Relaxed structures from a DFT study of the reaction O-H* + ZrCp(NMe2)3 → O-Zr(C5H5)(NMe2)2* + HNMe2 (first ligand exchange) on hydroxylated monoclinic ZrO2(001), with 7.5 bridging OH per nm²

They can include metastable forms and reference structures, such as a clean host or a free molecule. Learned potentials proposed many of the starting structures, and made any amorphous part.

A slab (C11H39N3O72Zr33), relaxed in r2SCAN+rVV10 with the first 36 atoms held:
158
Lattice="10.2553 0 0 0 10.4642 0 0 0 30" pbc="T T F"
H 3.344 1.965 6.001
H 8.471 1.965 6.001
H 3.344 7.197 6
H 8.47 7.197 6.002
O 3.894 1.322 6.456
O 9.021 1.323 6.457
O 3.893 6.554 6.456
O 9.021 6.554 6.457
H 0.603 0.282 6.557
H 5.73 0.278 6.562
H 0.602 5.511 6.561
H 5.73 5.51 6.561
O 4.349 3.903 6.783
O 9.478 3.904 6.783
O 4.349 9.136 6.783
O 9.477 9.136 6.783
O 1.222 0.825 7.076
O 6.349 0.824 7.077
O 1.222 6.057 7.077
O 6.349 6.056 7.077
Zr 3.026 5.014 7.702
Zr 8.153 5.014 7.702
Zr 3.026 10.246 7.702
Zr 8.154 10.246 7.702
Zr 5.121 2.435 7.93
Zr 10.249 2.435 7.93
Zr 5.122 7.667 7.93
Zr 10.249 7.667 7.93
O 1.74 3.493 8.247
O 6.868 3.492 8.246
O 1.74 8.725 8.247
O 6.868 8.724 8.246
O 3.649 1.244 9.036
O 8.777 1.244 9.037
O 3.649 6.476 9.036
O 8.777 6.476 9.037
O 4.071 3.929 9.344
O 9.205 3.929 9.332
O 4.071 9.157 9.33
O 9.198 9.155 9.33
O 0.852 1.655 9.859
O 5.981 1.655 9.854
O 0.852 6.889 9.859
O 5.972 6.89 9.866
Zr 2.491 2.813 10.246
Zr 7.624 2.809 10.234
Zr 2.504 8.028 10.237
Zr 7.628 8.026 10.235
Zr 4.758 0.22 10.666
Zr 9.882 0.216 10.667
Zr 9.9 5.449 10.679
Zr 4.758 5.453 10.69
O 1.352 4.333 10.973
O 6.464 4.325 10.961
O 1.319 9.517 10.974
O 6.452 9.527 10.97
O 3.185 1.341 11.621
O 8.31 1.338 11.62
O 8.322 6.565 11.63
O 3.174 6.569 11.665
O 3.672 3.89 11.937
O 8.806 3.874 11.897
O 3.66 9.096 11.9
O 8.784 9.098 11.906
O 0.371 0.868 12.566
O 5.503 0.881 12.57
O 0.389 6.119 12.618
O 5.505 6.121 12.616
Zr 2.095 10.228 12.845
Zr 2.108 4.994 12.919
Zr 7.237 4.992 12.872
Zr 7.213 10.216 12.856
Zr 4.365 2.433 13.296
Zr 9.484 2.42 13.272
Zr 4.317 7.647 13.325
Zr 9.457 7.649 13.31
O 1 3.396 13.527
O 6.1 3.439 13.562
O 0.877 8.775 13.684
O 5.996 8.753 13.656
O 2.777 1.292 14.202
O 7.925 1.282 14.199
O 7.887 6.533 14.218
O 2.73 6.533 14.318
O 8.387 3.994 14.475
O 3.198 9.226 14.455
O 8.324 9.224 14.477
O 3.278 3.997 14.576
O 5.094 1.762 15.289
O 10.214 1.763 15.302
O 4.971 7.091 15.388
O 10.126 7.104 15.362
Zr 6.9 2.722 15.529
Zr 1.726 2.759 15.519
Zr 1.681 8.029 15.57
Zr 6.817 8.029 15.595
Zr 3.82 0.23 15.807
Zr 8.948 0.195 15.843
O 0.6 4.541 15.927
Zr 8.893 5.477 15.898
Zr 3.864 5.487 16.009
O 5.69 4.427 16.107
H 1.165 5.234 16.339
O 0.558 9.697 16.437
O 5.643 9.697 16.408
H 6.275 5.068 16.574
O 7.541 1.211 16.744
O 7.384 6.495 16.713
O 2.498 1.318 16.768
H 1.183 10.332 16.843
H 6.285 10.341 16.787
O 8.128 3.792 16.946
O 2.238 6.456 16.923
O 3.017 9.06 16.986
O 8.129 9.058 17.044
O 2.785 3.887 17.206
H 3.755 8.478 17.2
H 8.676 8.401 17.485
H 3.271 3.154 17.606
H 0.053 6.638 17.656
H 8.228 3.625 17.89
H 0.379 3.911 18.122
N 4.485 5.795 18.336
H 5.846 7.452 18.299
C 9.841 6.006 18.403
H 6.46 5.027 18.538
H 5.176 3.798 18.597
H 4.161 7.873 18.717
C 10.232 4.666 18.782
C 4.938 7.114 18.811
C 5.442 4.818 18.881
Zr 2.34 5.511 18.995
H 2.039 8.509 18.957
H 1.709 2.346 19.125
C 9.019 6.507 19.435
H 8.612 7.508 19.49
H 3.21 1.829 19.899
H 5.175 7.073 19.883
C 2.331 2.486 20.01
C 9.578 4.377 19.997
H 5.47 4.87 19.974
C 1.825 8.345 20.015
N 2.71 3.87 20.183
H 0.789 8.664 20.2
C 8.847 5.508 20.395
N 2.004 6.956 20.395
H 9.631 3.432 20.519
H 2.486 9.008 20.593
H 1.766 2.119 20.88
H 8.262 5.595 21.3
H 4.395 3.402 21.377
C 3.49 4.029 21.395
H 3.81 5.066 21.532
C 1.593 6.752 21.77
H 0.561 7.102 21.91
H 1.616 5.697 22.036
H 2.91 3.739 22.284
H 2.235 7.31 22.467

A slab (C11H39N3O72Zr33), relaxed in r2SCAN+rVV10 with the first 36 atoms held:
158
Lattice="10.2553 0 0 0 10.4642 0 0 0 30" pbc="T T F"
H 3.344 1.965 6.001
H 8.471 1.965 6.001
H 3.344 7.197 6
H 8.47 7.197 6.002
O 3.894 1.322 6.456
O 9.021 1.323 6.457
O 3.893 6.554 6.456
O 9.021 6.554 6.457
H 0.603 0.282 6.557
H 5.73 0.278 6.562
H 0.602 5.511 6.561
H 5.73 5.51 6.561
O 4.349 3.903 6.783
O 9.478 3.904 6.783
O 4.349 9.136 6.783
O 9.477 9.136 6.783
O 1.222 0.825 7.076
O 6.349 0.824 7.077
O 1.222 6.057 7.077
O 6.349 6.056 7.077
Zr 3.026 5.014 7.702
Zr 8.153 5.014 7.702
Zr 3.026 10.246 7.702
Zr 8.154 10.246 7.702
Zr 5.121 2.435 7.93
Zr 10.249 2.435 7.93
Zr 5.122 7.667 7.93
Zr 10.249 7.667 7.93
O 1.74 3.493 8.247
O 6.868 3.492 8.246
O 1.74 8.725 8.247
O 6.868 8.724 8.246
O 3.649 1.244 9.036
O 8.777 1.244 9.037
O 3.649 6.476 9.036
O 8.777 6.476 9.037
O 4.071 3.928 9.346
O 9.204 3.928 9.331
O 4.071 9.156 9.33
O 9.197 9.155 9.33
O 5.984 1.65 9.851
O 0.85 1.66 9.862
O 0.85 6.893 9.861
O 5.975 6.884 9.862
Zr 2.491 2.814 10.248
Zr 7.626 2.807 10.233
Zr 2.505 8.029 10.238
Zr 7.627 8.027 10.234
Zr 4.758 0.221 10.667
Zr 9.882 0.215 10.666
Zr 9.902 5.449 10.677
Zr 4.756 5.454 10.69
O 1.356 4.339 10.969
O 6.459 4.316 10.965
O 1.325 9.524 10.968
O 6.445 9.521 10.976
O 3.184 1.342 11.625
O 8.311 1.338 11.619
O 8.322 6.566 11.63
O 3.175 6.568 11.664
O 3.672 3.891 11.944
O 8.806 3.873 11.894
O 3.663 9.096 11.904
O 8.781 9.101 11.903
O 0.37 0.861 12.567
O 5.507 0.892 12.566
O 0.385 6.113 12.617
O 5.512 6.129 12.608
Zr 2.1 10.231 12.844
Zr 2.107 4.995 12.922
Zr 7.236 4.988 12.867
Zr 7.21 10.216 12.858
Zr 4.36 2.431 13.304
Zr 9.489 2.418 13.27
Zr 4.322 7.645 13.328
Zr 9.455 7.652 13.301
O 1.013 3.381 13.513
O 6.085 3.459 13.582
O 0.883 8.769 13.662
O 5.992 8.76 13.674
O 2.773 1.289 14.212
O 7.923 1.283 14.198
O 7.877 6.535 14.219
O 2.739 6.533 14.311
O 8.39 3.995 14.466
O 3.201 9.227 14.462
O 8.323 9.224 14.474
O 3.281 3.99 14.595
O 5.099 1.752 15.285
O 10.204 1.773 15.302
O 10.128 7.108 15.335
O 4.989 7.065 15.391
Zr 6.902 2.723 15.529
Zr 1.716 2.763 15.527
Zr 1.676 8.041 15.552
Zr 6.825 8.022 15.609
Zr 3.817 0.232 15.818
Zr 8.938 0.194 15.846
O 0.607 4.561 15.869
Zr 8.9 5.494 15.868
Zr 3.87 5.476 16.02
O 5.694 4.402 16.178
H 1.18 5.267 16.246
O 0.563 9.728 16.4
O 5.626 9.681 16.42
H 6.283 5.058 16.619
O 7.528 1.213 16.744
O 7.419 6.48 16.739
O 2.517 1.348 16.783
H 6.273 10.32 16.799
H 1.182 10.353 16.825
O 8.183 3.781 16.927
O 2.229 6.471 16.884
O 8.128 9.048 17.019
O 2.974 9.072 17
O 2.719 3.939 17.235
H 3.691 8.478 17.25
H 3.144 3.168 17.634
H 8.551 8.44 17.644
H 8.037 3.814 17.877
H 0.142 4.876 17.863
H 0.374 7.667 17.945
N 4.43 5.795 18.33
H 6.022 7.212 18.329
C 9.934 5.591 18.535
H 4.969 3.748 18.59
C 10.098 7.017 18.621
H 4.404 7.923 18.578
H 6.303 4.9 18.763
C 5.038 7.06 18.778
C 5.234 4.738 18.961
Zr 2.249 5.681 18.961
H 3.422 2.46 19.3
H 2.016 8.687 19.252
C 9.052 5.211 19.58
H 1.777 1.948 19.684
C 9.302 7.467 19.684
H 8.787 4.194 19.839
H 5.175 7.053 19.867
C 2.604 2.597 20.007
H 9.207 8.498 20
N 2.202 3.981 20.128
H 5.107 4.744 20.052
C 8.661 6.359 20.267
C 2.331 8.459 20.271
N 2.541 7.038 20.466
H 3.254 9.028 20.463
H 2.962 2.214 20.973
H 1.555 8.836 20.953
H 7.995 6.39 21.118
H 0.47 3.456 21.227
C 1.339 4.125 21.296
H 0.952 5.141 21.39
C 3.086 6.782 21.782
H 3.334 5.728 21.904
H 4.001 7.368 21.952
H 1.881 3.876 22.22
H 2.373 7.064 22.572

A slab (C11H39N3O72Zr33), relaxed in r2SCAN+rVV10 with the first 36 atoms held:
158
Lattice="10.2553 0 0 0 10.4642 0 0 0 30" pbc="T T F"
H 3.344 1.965 6.001
H 8.471 1.965 6.001
H 3.344 7.197 6
H 8.47 7.197 6.002
O 3.894 1.322 6.456
O 9.021 1.323 6.457
O 3.893 6.554 6.456
O 9.021 6.554 6.457
H 0.603 0.282 6.557
H 5.73 0.278 6.562
H 0.602 5.511 6.561
H 5.73 5.51 6.561
O 4.349 3.903 6.783
O 9.478 3.904 6.783
O 4.349 9.136 6.783
O 9.477 9.136 6.783
O 1.222 0.825 7.076
O 6.349 0.824 7.077
O 1.222 6.057 7.077
O 6.349 6.056 7.077
Zr 3.026 5.014 7.702
Zr 8.153 5.014 7.702
Zr 3.026 10.246 7.702
Zr 8.154 10.246 7.702
Zr 5.121 2.435 7.93
Zr 10.249 2.435 7.93
Zr 5.122 7.667 7.93
Zr 10.249 7.667 7.93
O 1.74 3.493 8.247
O 6.868 3.492 8.246
O 1.74 8.725 8.247
O 6.868 8.724 8.246
O 3.649 1.244 9.036
O 8.777 1.244 9.037
O 3.649 6.476 9.036
O 8.777 6.476 9.037
O 4.066 3.927 9.349
O 9.205 3.926 9.331
O 4.067 9.156 9.338
O 9.199 9.156 9.331
O 5.984 1.647 9.849
O 0.857 1.647 9.851
O 0.86 6.879 9.851
O 5.977 6.883 9.855
Zr 2.49 2.809 10.25
Zr 7.627 2.803 10.232
Zr 2.5 8.033 10.243
Zr 7.627 8.028 10.232
Zr 4.754 0.225 10.673
Zr 9.886 0.218 10.668
Zr 9.904 5.448 10.677
Zr 4.753 5.459 10.684
O 1.339 4.307 10.997
O 6.453 4.311 10.96
O 1.316 9.514 10.988
O 6.442 9.521 10.976
O 3.182 1.345 11.631
O 8.317 1.336 11.618
O 8.326 6.566 11.62
O 3.175 6.573 11.662
O 8.801 3.872 11.896
O 3.658 9.106 11.924
O 8.784 9.105 11.902
O 3.665 3.894 11.956
O 0.394 0.9 12.561
O 5.511 0.904 12.565
O 0.401 6.136 12.595
O 5.514 6.141 12.585
Zr 2.117 5.006 12.928
Zr 7.22 4.986 12.852
Zr 2.095 10.223 12.871
Zr 7.209 10.217 12.854
Zr 4.347 2.426 13.316
Zr 9.491 2.422 13.28
Zr 4.33 7.646 13.334
Zr 9.459 7.648 13.294
O 0.953 3.485 13.619
O 6.054 3.482 13.595
O 0.874 8.779 13.685
O 5.996 8.77 13.667
O 2.762 1.287 14.226
O 7.916 1.284 14.194
O 7.877 6.523 14.193
O 2.745 6.544 14.316
O 8.363 3.973 14.456
O 3.205 9.213 14.505
O 8.33 9.209 14.472
O 3.258 4.001 14.619
O 5.09 1.751 15.287
O 10.218 1.77 15.306
O 5.036 7.043 15.349
O 10.152 7.033 15.314
Zr 6.875 2.744 15.538
Zr 1.721 2.79 15.585
Zr 1.673 8.009 15.587
Zr 6.836 8.029 15.6
Zr 3.817 0.22 15.837
Zr 8.93 0.216 15.823
Zr 8.905 5.451 15.82
Zr 3.864 5.517 16.044
O 0.497 4.446 16.213
O 5.681 4.392 16.194
O 0.497 9.7 16.402
O 5.661 9.72 16.374
H 1.067 5.171 16.566
O 7.553 6.533 16.727
O 7.602 1.308 16.765
O 2.53 1.361 16.799
H 6.236 4.917 16.797
H 1.138 10.325 16.79
H 6.285 10.316 16.833
O 2.195 6.452 16.896
O 8.073 3.879 17.035
O 2.945 9.068 16.993
O 8.08 9.13 17.039
O 2.799 3.95 17.258
H 8.59 3.245 17.539
H 8.656 8.511 17.499
H 3.253 3.214 17.686
H 2.753 8.98 17.937
H 4.634 7.972 17.966
H 0.222 7.855 18.095
H 6.183 7.145 18.207
N 4.485 5.886 18.277
H 8.866 7.132 18.445
C 5.136 7.181 18.515
H 6.341 4.913 18.701
H 0.896 2.813 18.751
H 4.921 3.867 18.823
C 9.893 7.27 18.811
C 5.283 4.882 18.995
Zr 2.282 5.538 18.992
N 0.241 5.987 19.07
H 2.139 1.731 19.392
H 8.624 5.074 19.423
C 1.503 2.595 19.637
H 5.142 7.441 19.579
H 9.832 7.87 19.731
H 3.499 8.788 19.76
C 9.584 5.239 19.931
N 2.27 3.754 20.041
H 5.269 5.06 20.079
H 10 4.275 20.213
C 2.774 8.211 20.317
H 0.815 2.278 20.437
H 1.161 9.674 20.661
H 9.378 5.798 20.855
C 2.998 6.888 20.85
C 1.599 8.707 20.872
H 3.987 6.458 20.979
H 3.716 2.635 21.106
C 3.009 3.466 21.254
H 3.58 4.331 21.59
C 1.909 6.63 21.746
C 1.064 7.733 21.745
H 2.335 3.174 22.073
H 1.777 5.732 22.333
H 0.14 7.822 22.3

A slab (C11H39N3O72Zr33), relaxed in r2SCAN+rVV10 with the first 36 atoms held:
158
Lattice="10.2553 0 0 0 10.4642 0 0 0 30" pbc="T T F"
H 3.344 1.965 6.001
H 8.471 1.965 6.001
H 3.344 7.197 6
H 8.47 7.197 6.002
O 3.894 1.322 6.456
O 9.021 1.323 6.457
O 3.894 6.554 6.456
O 9.021 6.554 6.456
H 0.603 0.282 6.557
H 5.73 0.278 6.562
H 0.602 5.511 6.561
H 5.73 5.51 6.561
O 4.349 3.903 6.783
O 9.478 3.904 6.783
O 4.349 9.136 6.783
O 9.477 9.136 6.783
O 1.222 0.825 7.076
O 6.349 0.824 7.078
O 1.222 6.057 7.077
O 6.349 6.056 7.077
Zr 3.026 5.014 7.702
Zr 8.153 5.014 7.702
Zr 3.026 10.246 7.702
Zr 8.154 10.246 7.702
Zr 5.121 2.435 7.93
Zr 10.249 2.435 7.93
Zr 5.122 7.667 7.93
Zr 10.249 7.667 7.93
O 1.74 3.493 8.247
O 6.868 3.492 8.246
O 1.74 8.725 8.247
O 6.868 8.724 8.246
O 3.649 1.244 9.036
O 8.777 1.244 9.037
O 3.649 6.476 9.036
O 8.777 6.476 9.036
O 4.071 3.926 9.334
O 9.196 3.925 9.339
O 4.068 9.156 9.34
O 9.197 9.157 9.339
O 0.861 1.637 9.845
O 5.987 1.642 9.848
O 0.859 6.872 9.846
O 5.986 6.875 9.848
Zr 2.498 2.8 10.236
Zr 7.624 2.802 10.242
Zr 2.496 8.031 10.241
Zr 7.625 8.032 10.241
Zr 4.76 0.221 10.675
Zr 9.886 0.224 10.676
Zr 4.76 5.455 10.675
Zr 9.884 5.456 10.676
O 1.312 4.286 10.988
O 6.447 4.294 10.987
O 1.311 9.511 10.998
O 6.443 9.514 10.994
O 3.188 1.336 11.624
O 8.315 1.336 11.629
O 3.187 6.569 11.629
O 8.312 6.569 11.632
O 3.661 3.876 11.905
O 8.788 3.878 11.924
O 3.658 9.109 11.927
O 8.789 9.107 11.927
O 0.401 0.924 12.567
O 5.527 0.916 12.566
O 0.397 6.159 12.571
O 5.523 6.152 12.579
Zr 2.092 4.994 12.866
Zr 7.225 4.996 12.879
Zr 2.089 10.221 12.878
Zr 7.223 10.225 12.878
Zr 4.35 2.422 13.295
Zr 9.473 2.421 13.315
Zr 4.346 7.657 13.319
Zr 9.475 7.656 13.321
O 0.884 3.543 13.672
O 6.025 3.528 13.655
O 0.877 8.784 13.698
O 6.007 8.786 13.689
O 2.775 1.296 14.213
O 7.892 1.296 14.226
O 2.757 6.531 14.227
O 7.898 6.53 14.234
O 3.223 3.985 14.468
O 8.348 3.988 14.513
O 3.21 9.216 14.517
O 8.341 9.218 14.511
O 5.066 1.773 15.324
O 10.201 1.762 15.325
O 5.058 7.03 15.338
O 10.2 6.997 15.348
Zr 1.739 2.767 15.582
Zr 6.832 2.785 15.597
Zr 1.716 8.018 15.632
Zr 6.841 8.019 15.617
Zr 3.797 5.448 15.838
Zr 3.804 0.223 15.862
Zr 8.929 0.224 15.869
Zr 8.929 5.45 15.879
O 5.669 4.492 16.324
O 0.502 4.404 16.392
O 0.508 9.662 16.435
O 5.643 9.673 16.432
H 6.291 5.125 16.741
O 2.393 1.252 16.762
O 7.579 1.319 16.789
O 7.553 6.532 16.791
O 2.481 6.56 16.803
H 1.138 10.304 16.827
H 1.126 4.982 16.87
H 6.262 10.267 16.899
O 2.998 3.843 16.966
O 8.047 3.881 17.095
O 2.982 9.127 17.112
O 8.091 9.116 17.089
H 8.504 3.165 17.543
H 3.58 8.458 17.457
H 8.653 8.479 17.538
H 3.102 3.615 17.927
H 10.214 2.601 18.068
H 10.228 6.591 18.146
H 4.97 2.259 18.541
H 9.377 5.131 18.73
H 5.131 4.62 18.768
H 1.81 0.953 18.985
C 9.954 5.999 19.044
C 0.089 2.336 19.108
H 2.003 7.35 19.276
H 3.817 1.346 19.537
C 4.424 2.25 19.499
C 1.094 1.475 19.602
N 3.606 3.441 19.647
C 4.462 4.626 19.64
H 3.869 5.543 19.591
H 9.286 6.646 19.634
N 0.88 5.624 19.782
C 9.616 2.845 20.212
H 8.782 3.53 20.168
C 1.608 6.831 20.161
H 5.184 2.186 20.292
Zr 1.695 3.832 20.451
H 5.095 4.677 20.538
H 0.947 7.532 20.693
H 2.439 6.599 20.831
C 0.994 1.453 21.011
C 10.178 2.298 21.39
H 1.634 0.903 21.686
H 9.853 2.498 22.4
H 4.006 3.167 22.4
N 2.285 4.363 22.354
H 0.606 5.583 22.669
C 3.362 3.73 23.08
C 1.42 5.119 23.233
H 3.987 4.474 23.597
H 1.973 5.923 23.743
H 2.991 3.034 23.85
H 0.972 4.488 24.018

A slab (C9H32N2O72Zr33), relaxed in r2SCAN+rVV10 with the first 36 atoms held:
148
Lattice="10.2553 0 0 0 10.4642 0 0 0 30" pbc="T T F"
H 3.344 1.965 6.001
H 8.471 1.965 6.001
H 3.344 7.197 6
H 8.47 7.197 6.002
O 3.894 1.322 6.456
O 9.021 1.323 6.457
O 3.893 6.554 6.456
O 9.021 6.554 6.457
H 0.603 0.282 6.557
H 5.73 0.278 6.562
H 0.602 5.511 6.561
H 5.73 5.51 6.561
O 4.349 3.903 6.783
O 9.478 3.904 6.783
O 4.349 9.136 6.783
O 9.477 9.136 6.783
O 1.222 0.825 7.076
O 6.349 0.824 7.077
O 1.222 6.057 7.077
O 6.349 6.056 7.077
Zr 3.026 5.014 7.702
Zr 8.153 5.014 7.702
Zr 3.026 10.246 7.702
Zr 8.154 10.246 7.702
Zr 5.121 2.435 7.93
Zr 10.249 2.435 7.93
Zr 5.122 7.667 7.93
Zr 10.249 7.667 7.93
O 1.74 3.493 8.247
O 6.868 3.492 8.246
O 1.74 8.725 8.247
O 6.868 8.724 8.246
O 3.649 1.244 9.036
O 8.777 1.244 9.037
O 3.649 6.476 9.036
O 8.777 6.476 9.037
O 4.071 3.925 9.343
O 9.193 3.924 9.348
O 4.068 9.157 9.334
O 9.198 9.155 9.334
O 0.866 1.633 9.835
O 5.987 1.643 9.843
O 0.863 6.862 9.84
O 5.988 6.872 9.852
Zr 2.498 2.797 10.239
Zr 2.496 8.027 10.233
Zr 7.628 8.032 10.239
Zr 7.614 2.809 10.251
Zr 4.755 0.225 10.668
Zr 9.883 0.228 10.67
Zr 4.775 5.449 10.688
Zr 9.883 5.456 10.679
O 1.306 4.273 11.002
O 6.448 4.286 11.018
O 1.301 9.504 10.994
O 6.437 9.514 10.987
O 3.188 1.334 11.616
O 8.312 1.341 11.625
O 3.192 6.569 11.627
O 8.316 6.565 11.633
O 3.66 3.876 11.931
O 3.652 9.115 11.908
O 8.784 9.101 11.912
O 8.788 3.892 11.952
O 0.402 0.941 12.547
O 5.532 0.93 12.555
O 5.524 6.148 12.597
O 0.41 6.165 12.561
Zr 2.086 4.989 12.868
Zr 7.25 5.012 12.942
Zr 2.076 10.222 12.867
Zr 7.219 10.222 12.863
Zr 4.363 2.417 13.31
Zr 9.463 2.431 13.318
Zr 9.447 7.632 13.317
Zr 4.34 7.669 13.289
O 0.88 3.564 13.704
O 6.03 3.554 13.7
O 0.858 8.777 13.708
O 5.987 8.793 13.679
O 2.791 1.279 14.189
O 7.885 1.306 14.21
O 2.759 6.532 14.219
O 7.881 6.568 14.227
O 3.221 3.973 14.517
O 3.195 9.2 14.482
O 8.332 9.216 14.47
O 8.388 4.011 14.602
O 10.228 1.694 15.251
O 5.077 1.768 15.329
O 5.02 7.024 15.341
O 10.194 6.975 15.362
Zr 1.67 2.778 15.594
Zr 6.866 2.8 15.611
Zr 1.696 7.992 15.578
Zr 6.855 7.97 15.589
Zr 3.811 0.21 15.823
Zr 8.92 0.205 15.822
Zr 3.827 5.449 15.799
Zr 9.068 5.422 16.167
O 5.619 4.455 16.399
O 5.61 9.635 16.425
O 0.519 9.664 16.397
O 0.584 4.235 16.578
O 2.484 1.299 16.761
O 7.587 1.285 16.765
H 6.266 5.112 16.756
O 2.341 6.384 16.776
O 7.463 6.471 16.775
H 1.144 10.282 16.827
H 6.242 10.224 16.878
O 8.069 9.097 17.009
O 3.041 3.846 17.131
O 2.948 9.044 17.051
O 8.018 3.81 17.161
H 3.619 8.463 17.421
H 3.662 3.201 17.485
H 8.647 8.491 17.48
H 0.108 2.179 17.615
H 8.487 3.106 17.619
H 0.228 7.998 18.076
Zr 1.575 4.912 18.401
N 9.838 5.992 18.454
H 4.458 6.656 18.456
C 0.134 2.061 18.696
C 9.906 7.411 18.793
H 0.709 1.149 18.92
H 8.891 7.825 18.89
H 9.355 1.874 19.035
C 3.785 6.22 19.185
N 0.698 3.228 19.348
H 8.773 4.372 19.339
H 7.895 5.908 19.29
C 8.88 5.444 19.435
H 4.681 4.214 19.498
H 2.304 7.835 19.519
C 3.915 4.936 19.743
C 2.656 6.843 19.754
H 0.098 7.574 19.784
H 9.208 5.664 20.461
C 2.88 4.764 20.68
C 2.093 5.939 20.689
C 0.445 3.038 20.77
H 9.645 2.775 20.933
H 1.041 2.212 21.187
H 2.735 3.884 21.282
H 1.236 6.133 21.318
H 0.638 3.932 21.354

A slab (C9H32N2O72Zr33), relaxed in r2SCAN+rVV10 with the first 36 atoms held:
148
Lattice="10.2553 0 0 0 10.4642 0 0 0 30" pbc="T T F"
H 3.344 1.965 6.001
H 8.471 1.965 6.001
H 3.344 7.197 6
H 8.47 7.197 6.002
O 3.894 1.322 6.456
O 9.021 1.323 6.457
O 3.893 6.554 6.456
O 9.021 6.554 6.457
H 0.603 0.282 6.557
H 5.73 0.278 6.562
H 0.602 5.511 6.561
H 5.73 5.51 6.561
O 4.349 3.903 6.783
O 9.478 3.904 6.783
O 4.349 9.136 6.783
O 9.477 9.136 6.783
O 1.222 0.825 7.076
O 6.349 0.824 7.077
O 1.222 6.057 7.077
O 6.349 6.056 7.077
Zr 3.026 5.014 7.702
Zr 8.153 5.014 7.702
Zr 3.026 10.246 7.702
Zr 8.154 10.246 7.702
Zr 5.121 2.435 7.93
Zr 10.249 2.435 7.93
Zr 5.122 7.667 7.93
Zr 10.249 7.667 7.93
O 1.74 3.493 8.247
O 6.868 3.492 8.246
O 1.74 8.725 8.247
O 6.868 8.724 8.246
O 3.649 1.244 9.036
O 8.777 1.244 9.037
O 3.649 6.476 9.036
O 8.777 6.476 9.037
O 4.072 3.926 9.341
O 9.194 3.925 9.348
O 4.069 9.157 9.334
O 9.198 9.155 9.335
O 0.865 1.635 9.837
O 5.985 1.646 9.846
O 0.861 6.864 9.843
O 5.986 6.876 9.854
Zr 2.498 2.799 10.237
Zr 7.615 2.809 10.25
Zr 2.497 8.027 10.233
Zr 7.627 8.033 10.24
Zr 4.757 0.224 10.669
Zr 9.884 0.226 10.669
Zr 4.774 5.449 10.687
Zr 9.882 5.457 10.68
O 1.306 4.277 10.998
O 6.454 4.293 11.01
O 1.304 9.505 10.991
O 6.443 9.519 10.984
O 3.188 1.336 11.616
O 8.313 1.341 11.626
O 3.193 6.569 11.628
O 8.313 6.567 11.636
O 3.659 3.877 11.922
O 3.655 9.114 11.908
O 8.786 9.102 11.916
O 8.789 3.89 11.952
O 0.4 0.931 12.55
O 5.528 0.923 12.561
O 5.524 6.141 12.6
O 0.403 6.16 12.569
Zr 2.084 4.986 12.866
Zr 7.251 5.009 12.936
Zr 2.076 10.218 12.866
Zr 7.222 10.223 12.865
Zr 4.35 2.416 13.302
Zr 9.467 2.426 13.316
Zr 9.451 7.64 13.321
Zr 4.343 7.668 13.289
O 0.884 3.548 13.69
O 6.034 3.543 13.68
O 0.868 8.768 13.703
O 6.002 8.779 13.667
O 2.781 1.274 14.188
O 7.886 1.307 14.212
O 2.754 6.532 14.219
O 7.899 6.55 14.243
O 3.216 3.971 14.502
O 3.2 9.196 14.482
O 8.339 9.224 14.484
O 8.397 3.995 14.6
O 10.22 1.696 15.266
O 5.056 1.783 15.319
O 5.024 7.032 15.338
O 10.196 6.993 15.372
Zr 1.663 2.775 15.602
Zr 6.85 2.783 15.59
Zr 1.704 7.991 15.586
Zr 6.853 7.988 15.597
Zr 3.805 0.212 15.818
Zr 8.907 0.222 15.848
Zr 3.822 5.452 15.787
Zr 9.054 5.426 16.107
O 5.618 4.475 16.38
O 0.517 9.64 16.4
O 5.611 9.653 16.406
O 0.594 4.276 16.508
H 6.276 5.17 16.637
O 7.498 1.25 16.747
O 2.485 1.301 16.763
O 2.366 6.398 16.801
O 7.462 6.49 16.778
H 1.138 10.257 16.833
H 6.246 10.282 16.81
O 8.064 9.113 17.03
O 8.009 3.821 17.08
O 3.083 3.871 17.106
O 2.962 9.052 17.057
H 3.644 8.461 17.393
H 3.652 3.178 17.457
H 8.66 8.497 17.461
H 9.588 2.686 17.856
H 7.654 3.881 17.969
H 0.036 7.876 18.032
H 0.228 1.176 18.159
Zr 1.546 4.841 18.373
N 9.785 5.853 18.449
C 10.171 2.144 18.592
H 4.467 6.236 18.672
C 9.738 7.277 18.761
H 8.691 7.605 18.813
N 1.07 2.893 19.056
H 2.081 1.071 19.315
H 7.866 5.52 19.288
H 2.375 7.783 19.332
H 9.504 1.886 19.432
H 8.993 4.133 19.429
C 8.914 5.218 19.45
C 3.667 5.974 19.353
C 2.584 6.798 19.723
H 10.162 7.51 19.745
C 1.834 1.977 19.887
H 4.236 3.92 19.973
C 3.549 4.75 20.047
H 2.769 2.403 20.239
H 9.18 5.537 20.466
C 1.801 6.079 20.654
H 1.254 1.658 20.768
C 2.397 4.82 20.857
H 0.91 6.433 21.148
H 2.018 4.047 21.504
